Relaxed structures from a DFT study of Na on Zr's site in HfZrO4 (P21)

They can include metastable forms and reference structures, such as a clean host or a free molecule. Learned potentials proposed many of the starting structures, and made any amorphous part.

A periodic cell (Hf16NaO64Zr15, net moment 1 μB), relaxed in HSE06:
96
Lattice="-0.0046 0 10.5321 10.0993 0 5.2652 -0.0023 10.1551 5.266" pbc="T T T"
O 2.099 0.095 1.94
Na 0.914 2.501 2.55
O 0.207 6.403 3.843
O 5.275 1.269 3.916
O 0.092 1.192 3.99
O 0.061 3.921 4.176
O 7.914 0.719 4.547
O 2.838 0.814 4.459
Hf 3.933 2.442 5.236
Hf 1.138 0.061 5.415
Hf 1.171 5.102 5.419
O 7.153 3.201 5.932
O 2.217 3.285 5.88
O 2.2 8.383 5.968
O 9.862 1.213 6.427
O 4.874 1.231 6.523
O 4.869 6.304 6.459
O 4.858 3.773 6.737
O 2.218 0.787 7.15
O 7.225 0.699 7.206
O 7.216 5.75 7.17
O 2.194 5.822 7.181
Zr 6.266 7.555 7.74
Zr 1.185 7.662 7.742
Zr 6.269 2.527 7.761
Zr 1.182 2.568 7.751
Zr 8.963 0.031 8.072
Zr 3.853 5.094 8.096
Zr 8.97 5.061 8.068
Zr 3.961 10.081 8.139
O 7.94 3.245 8.584
O 2.936 8.237 8.635
O 7.918 8.346 8.595
O 2.86 3.286 8.709
O 0.159 1.308 9.102
O 5.204 1.259 9.149
O 5.229 6.334 9.127
O 0.183 6.353 9.132
O 0.241 3.806 9.336
O 5.285 3.796 9.327
O 0.219 8.864 9.306
O 5.237 8.876 9.36
O 7.833 0.747 9.818
O 2.852 5.79 9.848
O 7.907 5.85 9.796
O 2.8 0.814 9.854
Hf 3.967 2.528 10.351
Hf 8.948 2.537 10.367
Hf 3.846 7.592 10.396
Hf 8.926 7.611 10.354
Hf 1.076 0.017 10.646
Hf 1.095 5.14 10.739
Hf 6.273 5.077 10.698
Hf 6.275 10.136 10.729
O 7.23 8.332 11.232
O 2.209 8.441 11.241
O 7.285 3.285 11.263
O 2.408 3.401 11.524
O 4.892 6.352 11.744
O 9.924 6.358 11.743
O 4.808 1.25 11.795
O 9.901 1.31 11.8
O 4.985 3.844 11.922
O 9.878 8.856 11.913
O 9.965 3.828 12.01
O 4.872 8.882 11.989
O 2.19 5.948 12.39
O 7.188 0.743 12.462
O 7.254 5.823 12.45
O 2.78 3.386 12.945
Zr 6.229 2.554 13.015
Zr 6.262 7.637 13.01
Zr 1.164 7.685 12.973
Zr 3.879 5.172 13.218
Zr 8.89 0.036 13.325
Zr 8.925 5.091 13.338
Zr 3.838 10.14 13.366
O 7.875 3.314 13.919
O 2.857 8.37 13.913
O 7.935 8.352 13.88
O 5.261 6.35 14.386
O 4.982 3.79 14.584
O 0.159 8.916 14.557
O 5.227 8.88 14.617
O 2.85 5.808 15.021
O 7.901 5.82 15.104
Hf 3.912 7.574 15.625
Hf 8.911 7.639 15.614
Hf 8.947 2.566 15.669
Hf 6.216 5.03 15.962
Hf 6.223 10.138 15.99
O 7.24 8.353 16.513
O 9.914 6.436 17.019
O 9.78 3.932 17.063
O 4.883 8.832 17.235
O 9.905 8.949 17.177

A periodic cell (Hf16NaO64Zr15, charge -1), relaxed in HSE06:
96
Lattice="-0.0046 0 10.5321 10.0993 0 5.2652 -0.0023 10.1551 5.266" pbc="T T T"
O 2.162 0.37 1.919
Na 0.969 2.418 2.529
O 0.207 6.396 3.837
O 5.248 1.284 3.892
O 0.081 1.189 4.008
O 0.062 3.916 4.178
O 7.894 0.735 4.539
O 2.848 0.804 4.53
Hf 3.937 2.447 5.226
Hf 1.137 0.058 5.42
Hf 1.175 5.098 5.42
O 7.161 3.212 5.935
O 2.213 3.271 5.878
O 2.134 8.195 5.905
O 9.812 1.186 6.431
O 4.873 1.236 6.515
O 4.854 6.309 6.463
O 4.861 3.773 6.736
O 7.208 0.691 7.203
O 2.203 0.774 7.176
O 2.178 5.76 7.201
O 7.209 5.761 7.177
Zr 1.193 7.625 7.717
Zr 6.24 7.589 7.742
Zr 6.275 2.521 7.754
Zr 1.181 2.558 7.764
Zr 8.957 0.033 8.075
Zr 3.858 5.085 8.1
Zr 8.966 5.056 8.066
Zr 3.842 10.132 8.073
O 7.939 3.246 8.585
O 2.905 8.263 8.61
O 7.914 8.35 8.602
O 2.867 3.273 8.713
O 0.176 1.311 9.132
O 5.213 1.266 9.136
O 0.175 6.346 9.137
O 5.227 6.336 9.12
O 0.246 3.807 9.345
O 5.285 3.799 9.332
O 0.209 8.863 9.31
O 5.227 8.874 9.35
O 2.836 0.785 9.844
O 7.827 0.752 9.818
O 2.851 5.804 9.841
O 7.912 5.855 9.8
Hf 3.978 2.523 10.353
Hf 8.952 2.534 10.374
Hf 3.846 7.615 10.374
Hf 8.943 7.622 10.353
Hf 1.1 5.147 10.746
Hf 6.28 5.083 10.7
Hf 6.254 10.131 10.702
O 7.243 8.341 11.233
O 2.199 8.434 11.232
O 7.293 3.297 11.262
O 2.429 3.43 11.517
O 9.903 6.338 11.742
O 4.892 6.365 11.729
O 4.854 1.269 11.765
O 9.902 1.308 11.814
O 4.998 3.849 11.928
O 9.901 8.848 11.945
O 9.968 3.818 12.014
O 4.872 8.885 11.975
O 2.192 5.964 12.389
O 7.209 0.737 12.46
O 7.25 5.824 12.457
O 2.781 3.415 12.945
Zr 6.239 2.541 13.018
Zr 6.255 7.645 13.009
Zr 1.16 7.695 12.984
Zr 3.89 5.183 13.211
Zr 8.924 5.084 13.34
Zr 8.911 0.04 13.354
Zr 3.844 10.141 13.362
O 7.887 3.307 13.916
O 2.874 8.357 13.883
O 7.925 8.35 13.887
O 5.268 6.351 14.379
O 5.002 3.799 14.585
O 0.168 8.924 14.574
O 5.221 8.884 14.611
O 2.865 5.757 15.012
O 7.899 5.818 15.107
Hf 3.866 7.57 15.626
Hf 8.911 7.64 15.616
Hf 8.957 2.556 15.679
Hf 6.211 5.043 15.967
Hf 6.22 10.132 15.987
Hf 1.154 10.152 16.017
O 7.23 8.347 16.514
O 9.911 6.433 17.021
O 9.798 3.923 17.074
O 4.851 8.848 17.223
O 9.897 8.945 17.185

A periodic cell (Hf16NaO64Zr15, charge -3), relaxed in HSE06:
96
Lattice="-0.0046 0 10.5321 10.0993 0 5.2652 -0.0023 10.1551 5.266" pbc="T T T"
O 2.182 0.432 1.901
Na 1.208 2.497 2.488
O 3.002 3.331 3.412
O 0.191 6.388 3.834
O 5.239 1.282 3.865
O 0.114 1.224 3.976
O 0.046 3.915 4.162
O 7.882 0.731 4.539
O 2.876 0.718 4.573
O 2.862 5.818 4.571
Hf 3.86 2.561 5.054
Hf 6.221 0.011 5.446
Hf 1.14 0.055 5.411
Hf 1.164 5.07 5.417
O 2.136 8.235 5.912
O 7.205 3.235 5.967
O 2.168 3.259 5.971
O 9.823 1.195 6.442
O 4.847 1.267 6.487
O 4.861 6.347 6.465
O 4.862 3.819 6.673
O 2.148 0.715 7.192
O 7.203 0.706 7.199
O 2.158 5.768 7.205
O 7.225 5.789 7.198
Zr 6.221 2.533 7.728
Zr 1.192 7.621 7.719
Zr 6.237 7.613 7.732
Zr 1.183 2.561 7.751
Zr 8.964 5.044 8.049
Zr 3.85 0.026 8.067
Zr 8.963 0.057 8.068
Zr 3.855 5.083 8.068
Zr 3.839 10.152 8.068
O 2.917 3.238 8.564
O 7.892 3.251 8.601
O 2.905 8.278 8.589
O 7.922 8.349 8.593
O 0.176 1.296 9.142
O 5.218 1.268 9.119
O 5.227 6.347 9.096
O 0.162 6.357 9.104
O 0.232 3.819 9.299
O 5.234 3.821 9.335
O 0.203 8.874 9.306
O 5.239 8.881 9.336
O 7.849 0.738 9.817
O 2.837 0.759 9.822
O 2.851 5.835 9.805
O 7.889 5.854 9.816
Hf 8.941 2.537 10.347
Hf 3.852 2.562 10.386
Hf 3.858 7.607 10.365
Hf 8.921 7.618 10.351
Hf 1.157 0.01 10.749
Hf 6.202 0.005 10.7
Hf 1.181 5.051 10.75
Hf 6.242 5.078 10.7
O 2.294 3.42 11.178
O 2.18 8.377 11.218
O 7.232 8.351 11.229
O 7.262 3.288 11.256
O 9.903 6.336 11.723
O 4.896 6.359 11.7
O 4.849 1.281 11.75
O 9.881 1.303 11.801
O 9.9 8.853 11.947
O 4.927 3.82 11.962
O 9.934 3.817 11.984
O 4.861 8.89 11.959
O 7.204 0.711 12.453
O 7.237 5.806 12.464
O 2.188 5.88 12.453
Zr 6.25 2.554 13.02
Zr 6.23 7.62 12.999
Zr 1.165 7.666 12.977
Zr 3.813 5.015 13.339
Zr 8.933 5.077 13.329
Zr 8.909 0.042 13.352
O 7.96 3.252 13.883
O 7.92 8.341 13.869
O 2.869 8.363 13.865
O 5.216 6.35 14.371
O 5.332 3.815 14.595
O 0.165 8.915 14.576
O 5.225 8.892 14.587
O 7.909 5.815 15.096
Hf 3.858 7.603 15.611
Hf 8.923 7.626 15.61
Hf 8.965 2.561 15.683
Hf 6.236 5.072 15.976
O 7.224 8.338 16.493
O 9.922 6.415 17.014
O 9.784 3.909 17.081
O 4.855 8.875 17.208
O 9.897 8.935 17.186

A periodic cell (Hf16NaO64Zr15, charge -2, net moment 1 μB), relaxed in HSE06:
96
Lattice="-0.0046 0 10.5321 10.0993 0 5.2652 -0.0023 10.1551 5.266" pbc="T T T"
O 2.177 0.421 1.905
Na 1.132 2.478 2.444
O 2.906 3.328 3.399
O 0.202 6.393 3.845
O 5.225 1.299 3.861
O 0.109 1.229 3.976
O 0.061 3.918 4.152
O 7.879 0.734 4.53
O 2.882 5.763 4.543
O 2.886 0.725 4.571
Hf 3.932 2.52 5.151
Hf 1.149 0.059 5.406
Hf 1.151 5.099 5.422
O 2.193 3.268 5.874
O 2.135 8.214 5.907
O 7.19 3.221 5.96
O 9.812 1.19 6.429
O 4.861 1.249 6.494
O 4.863 6.329 6.465
O 4.875 3.799 6.707
O 2.158 0.728 7.184
O 7.206 0.696 7.201
O 2.161 5.76 7.198
O 7.227 5.785 7.197
Zr 1.17 2.554 7.747
Zr 1.189 7.62 7.722
Zr 6.244 7.607 7.73
Zr 6.24 2.517 7.756
Zr 8.968 5.053 8.049
Zr 3.844 0.001 8.071
Zr 8.969 0.055 8.07
Zr 3.856 5.084 8.079
Zr 3.842 10.139 8.07
O 2.903 3.236 8.545
O 7.898 3.263 8.604
O 2.91 8.269 8.59
O 7.926 8.346 8.593
O 0.173 1.304 9.129
O 5.204 1.261 9.111
O 5.232 6.348 9.107
O 0.162 6.358 9.108
O 0.225 3.818 9.293
O 0.213 8.877 9.305
O 5.245 8.884 9.333
O 5.223 3.814 9.364
O 2.829 0.746 9.818
O 7.84 0.76 9.809
O 2.854 5.83 9.811
O 7.891 5.854 9.821
Hf 8.941 2.543 10.348
Hf 8.93 7.625 10.348
Hf 3.84 2.543 10.376
Hf 3.858 7.614 10.359
Hf 1.149 0.003 10.745
Hf 6.206 0.006 10.701
Hf 1.179 5.043 10.744
Hf 6.254 5.08 10.7
Hf 6.237 10.152 10.708
O 2.271 3.389 11.18
O 2.19 8.384 11.224
O 7.24 8.35 11.229
O 7.245 3.296 11.259
O 4.84 1.275 11.744
O 9.89 6.344 11.735
O 4.886 6.357 11.719
O 9.882 1.306 11.794
O 9.902 8.855 11.943
O 4.874 3.809 12.016
O 9.949 3.822 11.975
O 4.872 8.886 11.959
O 7.199 0.72 12.454
O 7.228 5.811 12.469
O 2.202 5.871 12.452
Zr 6.248 2.549 13.022
Zr 6.259 7.647 13
Zr 1.167 7.67 12.972
Zr 8.909 0.039 13.342
Zr 8.931 5.084 13.335
Zr 3.898 5.167 13.305
O 7.935 3.273 13.889
O 2.884 8.332 13.868
O 7.932 8.35 13.878
O 5.239 6.378 14.376
O 5.247 3.825 14.608
O 0.171 8.919 14.566
O 5.228 8.893 14.594
O 7.908 5.82 15.101
Hf 3.87 7.605 15.63
Hf 8.932 7.628 15.619
Hf 8.957 2.562 15.673
Hf 6.248 5.057 15.986
O 7.231 8.347 16.498
O 9.934 6.414 17.022
O 9.767 3.912 17.074
O 4.853 8.863 17.205
O 9.902 8.937 17.182

A periodic cell (Hf16NaO64Zr15, charge +1, net moment 2 μB), relaxed in DD-RSH-CAM:
96
Lattice="-0.0046 0 10.5321 10.0993 0 5.2652 -0.0023 10.1551 5.266" pbc="T T T"
O 2.108 0.124 1.944
Na 0.848 2.505 2.609
O 0.181 6.386 3.832
O 5.276 1.271 3.914
O 0.069 1.179 4
O 0.067 3.909 4.189
O 2.822 0.862 4.426
O 7.922 0.739 4.54
Hf 3.93 2.427 5.278
Hf 1.145 0.053 5.413
Hf 1.168 5.102 5.439
O 7.173 3.219 5.949
O 2.231 3.315 5.903
O 2.211 8.386 5.98
O 9.897 1.223 6.426
O 4.885 6.294 6.446
O 4.908 1.214 6.521
O 4.879 3.761 6.752
O 2.258 0.821 7.116
O 7.261 0.728 7.191
O 7.233 5.764 7.158
O 2.218 5.857 7.175
Zr 1.197 7.672 7.729
Zr 6.297 2.522 7.759
Zr 1.182 2.557 7.751
Zr 6.281 7.537 7.753
Zr 8.965 0.029 8.069
Zr 8.968 5.046 8.069
Zr 3.851 5.084 8.086
Zr 3.986 10.07 8.16
O 7.945 3.27 8.6
O 7.899 8.373 8.617
O 2.856 3.294 8.714
O 2.919 8.279 8.661
O 5.192 1.248 9.115
O 0.162 1.296 9.09
O 5.208 6.328 9.117
O 0.169 6.35 9.119
O 0.224 3.8 9.341
O 5.292 3.786 9.332
O 0.216 8.856 9.309
O 5.222 8.884 9.39
O 2.796 0.798 9.826
O 7.803 0.787 9.81
O 2.839 5.794 9.842
O 7.872 5.87 9.784
Hf 4.009 2.454 10.274
Hf 8.93 2.524 10.382
Hf 3.836 7.586 10.389
Hf 8.924 7.606 10.357
Hf 1.078 0.003 10.637
Hf 6.268 5.074 10.7
Hf 1.058 5.185 10.688
Hf 6.302 10.133 10.73
O 7.264 3.31 11.283
O 7.255 8.349 11.258
O 2.226 8.439 11.273
O 2.313 3.287 11.479
O 4.896 6.356 11.749
O 9.926 6.358 11.739
O 4.828 1.238 11.779
O 9.922 1.309 11.797
O 9.892 8.859 11.921
O 4.91 3.828 11.953
O 9.966 3.824 12.024
O 4.899 8.87 12.014
O 7.254 5.839 12.443
O 2.19 5.882 12.394
O 7.214 0.776 12.46
O 2.799 3.278 12.694
Zr 6.231 2.543 13.018
Zr 6.282 7.643 13.017
Zr 1.161 7.659 12.987
Zr 8.893 0.025 13.323
Zr 8.91 5.087 13.332
Zr 3.918 5.243 13.255
Zr 3.837 10.099 13.342
O 7.84 3.346 13.937
O 2.848 8.352 13.912
O 7.917 8.399 13.903
O 5.257 6.36 14.372
O 4.911 3.795 14.584
O 0.156 8.904 14.563
O 5.2 8.882 14.653
O 2.839 5.814 15.009
O 7.886 5.849 15.09
Hf 8.907 7.646 15.616
Hf 8.948 2.556 15.675
Hf 3.887 7.582 15.66
Hf 6.227 5.025 15.967
Hf 6.24 10.113 16
O 7.268 8.376 16.542
O 9.926 6.454 17.005
O 9.808 3.942 17.072
O 9.931 8.951 17.194
O 4.908 8.82 17.28

A periodic cell (Hf16NaO64Zr15, net moment 1 μB), relaxed in DD-RSH-CAM:
96
Lattice="-0.0046 0 10.5321 10.0993 0 5.2652 -0.0023 10.1551 5.266" pbc="T T T"
O 2.114 0.134 1.939
Na 0.908 2.501 2.549
O 0.184 6.39 3.816
O 5.271 1.262 3.907
O 0.079 1.18 3.977
O 0.041 3.914 4.192
O 2.832 0.834 4.444
O 7.904 0.735 4.535
Hf 3.931 2.429 5.248
Hf 1.147 0.052 5.41
Hf 1.173 5.09 5.42
O 2.234 3.304 5.889
O 7.166 3.214 5.952
O 2.215 8.387 5.984
O 9.882 1.203 6.412
O 4.884 6.296 6.438
O 4.895 1.221 6.515
O 4.873 3.764 6.755
O 2.244 0.816 7.135
O 7.25 0.723 7.195
O 2.219 5.849 7.161
O 7.234 5.769 7.153
Zr 6.274 7.538 7.743
Zr 1.193 7.649 7.736
Zr 6.272 2.516 7.77
Zr 1.188 2.553 7.76
Zr 8.964 0.02 8.067
Zr 8.961 5.044 8.064
Zr 3.851 5.085 8.089
Zr 3.982 10.069 8.155
O 7.919 3.269 8.601
O 7.894 8.369 8.612
O 2.846 3.306 8.715
O 2.915 8.276 8.651
O 0.149 1.291 9.084
O 5.184 1.252 9.133
O 0.168 6.337 9.111
O 5.21 6.329 9.104
O 0.222 3.79 9.349
O 5.267 3.788 9.345
O 0.209 8.852 9.317
O 5.217 8.878 9.391
O 2.781 0.827 9.847
O 7.812 0.768 9.804
O 2.831 5.811 9.821
O 7.883 5.871 9.777
Hf 3.959 2.51 10.353
Hf 8.937 2.518 10.369
Hf 3.828 7.581 10.395
Hf 8.92 7.597 10.357
Hf 1.097 5.128 10.73
Hf 6.277 5.064 10.696
Hf 6.289 10.127 10.736
O 7.306 3.309 11.281
O 7.251 8.349 11.255
O 2.226 8.464 11.26
O 2.42 3.429 11.508
O 4.902 6.342 11.727
O 9.936 6.35 11.723
O 4.826 1.242 11.787
O 9.921 1.304 11.786
O 5.004 3.836 11.945
O 9.896 8.845 11.932
O 9.987 3.82 12.03
O 4.892 8.87 12.022
O 7.21 0.765 12.45
O 7.272 5.842 12.437
O 2.214 5.979 12.363
O 2.753 3.41 12.921
Zr 6.24 2.544 13.018
Zr 6.265 7.622 13.021
Zr 1.164 7.674 12.976
Zr 3.88 5.167 13.204
Zr 8.884 0.022 13.321
Zr 8.924 5.076 13.331
Zr 3.836 10.126 13.361
O 7.857 3.335 13.933
O 2.828 8.395 13.928
O 7.913 8.379 13.896
O 5.245 6.339 14.362
O 4.966 3.786 14.601
O 0.139 8.906 14.571
O 5.199 8.873 14.648
O 2.832 5.814 14.998
O 7.883 5.837 15.084
Hf 3.885 7.56 15.633
Hf 8.907 7.625 15.611
Hf 8.939 2.553 15.676
Hf 1.077 10.151 15.904
Hf 6.219 5.018 15.955
Hf 6.226 10.122 15.991
O 7.264 8.37 16.529
O 9.934 6.432 16.997
O 9.785 3.927 17.076
O 9.922 8.945 17.195
O 4.906 8.825 17.272

A periodic cell (Hf16NaO64Zr15, charge -1), relaxed in DD-RSH-CAM:
96
Lattice="-0.0046 0 10.5321 10.0993 0 5.2652 -0.0023 10.1551 5.266" pbc="T T T"
O 2.2 0.409 1.89
Na 0.981 2.398 2.522
O 0.187 6.387 3.816
O 5.233 1.281 3.877
O 0.068 1.176 3.994
O 0.044 3.909 4.194
O 2.835 0.819 4.517
O 7.877 0.755 4.526
Hf 3.934 2.434 5.238
Hf 1.14 0.05 5.416
Hf 1.181 5.084 5.419
O 2.229 3.289 5.885
O 2.149 8.208 5.923
O 7.175 3.224 5.954
O 9.823 1.172 6.421
O 4.869 6.299 6.445
O 4.892 1.223 6.503
O 4.876 3.761 6.757
O 7.229 0.71 7.194
O 2.224 0.8 7.162
O 2.197 5.78 7.186
O 7.228 5.779 7.167
Zr 1.196 7.609 7.724
Zr 6.246 7.575 7.75
Zr 1.184 2.547 7.774
Zr 6.281 2.506 7.762
Zr 8.956 0.021 8.071
Zr 8.96 5.04 8.065
Zr 3.854 5.073 8.095
Zr 3.842 10.125 8.077
O 7.919 3.269 8.602
O 2.882 8.294 8.624
O 7.893 8.373 8.62
O 2.851 3.294 8.718
O 0.16 1.301 9.115
O 5.192 1.259 9.115
O 0.158 6.332 9.117
O 5.208 6.329 9.099
O 0.196 8.848 9.33
O 0.227 3.796 9.356
O 5.268 3.79 9.352
O 5.212 8.867 9.377
O 2.817 0.8 9.824
O 7.805 0.775 9.802
O 2.826 5.828 9.813
O 7.891 5.873 9.785
Hf 3.966 2.503 10.353
Hf 8.945 2.518 10.375
Hf 3.832 7.604 10.374
Hf 8.939 7.607 10.356
Hf 1.1 5.136 10.739
Hf 6.285 5.068 10.699
Hf 6.261 10.119 10.703
O 7.316 3.317 11.279
O 7.267 8.361 11.255
O 2.218 8.459 11.251
O 2.441 3.463 11.495
O 4.875 1.263 11.75
O 9.918 6.33 11.725
O 4.901 6.353 11.714
O 9.918 1.304 11.803
O 5.017 3.842 11.954
O 9.987 3.813 12.034
O 9.92 8.838 11.968
O 4.891 8.873 12.003
O 7.23 0.758 12.449
O 7.265 5.844 12.445
O 2.215 5.99 12.364
O 2.754 3.442 12.909
Zr 6.244 2.529 13.024
Zr 6.261 7.633 13.015
Zr 1.164 7.681 12.988
Zr 3.892 5.178 13.198
Zr 8.917 5.069 13.332
Zr 8.907 0.029 13.353
Zr 3.839 10.129 13.354
O 7.868 3.328 13.93
O 2.852 8.377 13.898
O 7.906 8.374 13.902
O 5.252 6.348 14.359
O 4.984 3.8 14.608
O 0.151 8.915 14.591
O 5.203 8.88 14.633
O 2.85 5.774 14.993
O 7.883 5.833 15.092
Hf 3.861 7.559 15.629
Hf 8.903 7.627 15.619
Hf 8.951 2.545 15.685
Hf 6.216 5.03 15.964
Hf 1.165 10.136 16.02
Hf 6.224 10.12 15.988
O 7.247 8.362 16.532
O 9.929 6.43 17.003
O 9.805 3.915 17.089
O 9.915 8.941 17.21
O 4.869 8.841 17.253

A periodic cell (Hf16NaO64Zr15, charge -3), relaxed in DD-RSH-CAM:
96
Lattice="-0.0046 0 10.5321 10.0993 0 5.2652 -0.0023 10.1551 5.266" pbc="T T T"
O 2.216 0.459 1.873
Na 1.213 2.48 2.492
O 2.982 3.36 3.441
O 5.221 1.277 3.84
O 0.171 6.378 3.807
O 0.089 1.206 3.966
O 0.02 3.914 4.184
O 7.864 0.755 4.528
O 2.855 0.736 4.556
O 2.839 5.838 4.553
Hf 3.857 2.545 5.059
Hf 1.142 0.041 5.415
Hf 1.169 5.056 5.42
O 2.155 8.25 5.93
O 2.184 3.276 5.987
O 7.222 3.254 5.984
O 9.832 1.176 6.425
O 4.879 6.341 6.442
O 4.866 1.258 6.466
O 4.878 3.812 6.698
O 2.169 0.741 7.177
O 7.223 0.73 7.184
O 2.18 5.788 7.189
O 7.246 5.813 7.181
Zr 6.222 2.517 7.729
Zr 1.194 7.602 7.722
Zr 6.241 7.599 7.734
Zr 1.185 2.546 7.757
Zr 8.955 5.032 8.044
Zr 3.846 0.012 8.06
Zr 8.958 0.037 8.065
Zr 3.853 5.072 8.064
Zr 3.841 10.137 8.068
O 2.893 3.264 8.58
O 7.87 3.273 8.615
O 2.88 8.302 8.602
O 7.9 8.372 8.607
O 0.159 1.288 9.124
O 5.2 1.26 9.093
O 0.139 6.348 9.076
O 5.208 6.34 9.069
O 0.219 3.807 9.32
O 0.188 8.864 9.327
O 5.218 3.815 9.356
O 5.223 8.871 9.359
O 2.818 0.782 9.804
O 7.827 0.76 9.798
O 2.832 5.852 9.788
O 7.867 5.874 9.802
Hf 3.855 2.549 10.38
Hf 8.929 2.521 10.355
Hf 3.852 7.596 10.363
Hf 8.918 7.606 10.352
Hf 1.185 5.04 10.744
Hf 6.247 5.067 10.7
Hf 6.223 10.152 10.708
O 2.325 3.442 11.198
O 2.199 8.397 11.233
O 7.253 8.371 11.244
O 7.278 3.308 11.274
O 4.87 1.277 11.727
O 9.92 6.327 11.7
O 4.918 6.359 11.672
O 9.898 1.296 11.784
O 4.944 3.814 11.988
O 9.953 3.81 12.008
O 9.921 8.842 11.972
O 4.879 8.884 11.983
O 7.227 0.735 12.44
O 7.259 5.829 12.45
O 2.21 5.898 12.437
Zr 6.255 2.542 13.028
Zr 6.233 7.608 12.999
Zr 1.169 7.653 12.978
Zr 3.814 5.008 13.338
Zr 8.928 5.062 13.326
Zr 8.907 0.03 13.353
O 7.94 3.278 13.898
O 2.848 8.385 13.879
O 7.898 8.361 13.884
O 5.201 6.345 14.347
O 5.313 3.804 14.616
O 0.146 8.904 14.596
O 5.207 8.888 14.609
O 7.891 5.832 15.082
Hf 3.856 7.589 15.61
Hf 8.918 7.612 15.611
Hf 8.961 2.548 15.684
Hf 6.239 5.057 15.974
Hf 1.162 10.148 16.012
Hf 6.206 10.147 15.967
O 7.243 8.359 16.508
O 9.944 6.41 16.99
O 9.795 3.901 17.095
O 4.874 8.868 17.231
O 9.912 8.928 17.212

A periodic cell (Hf16NaO64Zr15, charge -2, net moment 1 μB), relaxed in DD-RSH-CAM:
96
Lattice="-0.0046 0 10.5321 10.0993 0 5.2652 -0.0023 10.1551 5.266" pbc="T T T"
O 2.212 0.449 1.877
Na 1.126 2.454 2.438
O 2.882 3.34 3.395
O 5.208 1.296 3.842
O 0.186 6.384 3.823
O 0.087 1.212 3.964
O 0.038 3.915 4.173
O 7.862 0.757 4.516
O 2.867 5.779 4.521
O 2.867 0.743 4.558
Hf 3.919 2.507 5.152
Hf 1.151 0.048 5.407
Hf 1.16 5.082 5.419
O 2.206 3.286 5.892
O 2.151 8.23 5.925
O 7.207 3.236 5.979
O 9.821 1.17 6.41
O 4.882 6.32 6.442
O 4.878 1.243 6.47
O 4.889 3.784 6.731
O 7.226 0.719 7.186
O 2.184 0.756 7.166
O 2.182 5.784 7.181
O 7.25 5.807 7.182
Zr 1.191 7.604 7.728
Zr 6.247 7.593 7.734
Zr 1.175 2.542 7.751
Zr 6.245 2.501 7.761
Zr 8.968 5.039 8.048
Zr 8.965 0.038 8.066
Zr 3.853 5.071 8.074
Zr 3.84 10.131 8.07
O 2.882 3.262 8.561
O 7.876 3.288 8.62
O 2.885 8.297 8.606
O 7.903 8.37 8.61
O 0.157 1.296 9.108
O 5.186 1.254 9.088
O 0.141 6.348 9.084
O 5.214 6.34 9.085
O 0.209 3.809 9.312
O 0.196 8.866 9.327
O 5.206 3.809 9.384
O 5.227 8.876 9.357
O 2.811 0.766 9.797
O 7.816 0.784 9.791
O 2.835 5.846 9.792
O 7.871 5.874 9.807
Hf 8.93 7.612 10.349
Hf 3.837 2.531 10.375
Hf 8.935 2.528 10.353
Hf 3.849 7.602 10.358
Hf 1.185 5.028 10.742
Hf 6.259 5.065 10.699
Hf 6.244 10.137 10.704
O 2.298 3.408 11.194
O 2.209 8.406 11.242
O 7.261 8.37 11.245
O 7.265 3.314 11.277
O 4.863 1.272 11.724
O 4.9 6.349 11.704
O 9.91 6.334 11.714
O 9.901 1.299 11.778
O 4.896 3.807 12.038
O 9.966 3.818 11.999
O 9.923 8.843 11.967
O 4.89 8.878 11.983
O 7.223 0.746 12.44
O 2.227 5.896 12.434
O 7.247 5.836 12.454
Zr 6.25 2.539 13.029
Zr 6.267 7.64 13.003
Zr 1.169 7.657 12.975
Zr 8.907 0.028 13.342
Zr 8.924 5.071 13.331
Zr 3.9 5.157 13.297
Zr 3.839 10.144 13.333
O 7.912 3.299 13.907
O 2.863 8.354 13.882
O 7.911 8.374 13.895
O 5.223 6.374 14.346
O 5.224 3.82 14.633
O 0.153 8.91 14.587
O 5.207 8.888 14.619
O 7.888 5.837 15.087
Hf 3.864 7.588 15.633
Hf 8.928 7.614 15.622
Hf 8.954 2.549 15.675
Hf 6.251 5.039 15.986
Hf 1.158 10.144 16.011
Hf 6.208 10.149 15.968
O 7.25 8.367 16.515
O 9.957 6.409 16.999
O 9.776 3.904 17.086
O 4.869 8.855 17.23
O 9.918 8.93 17.206
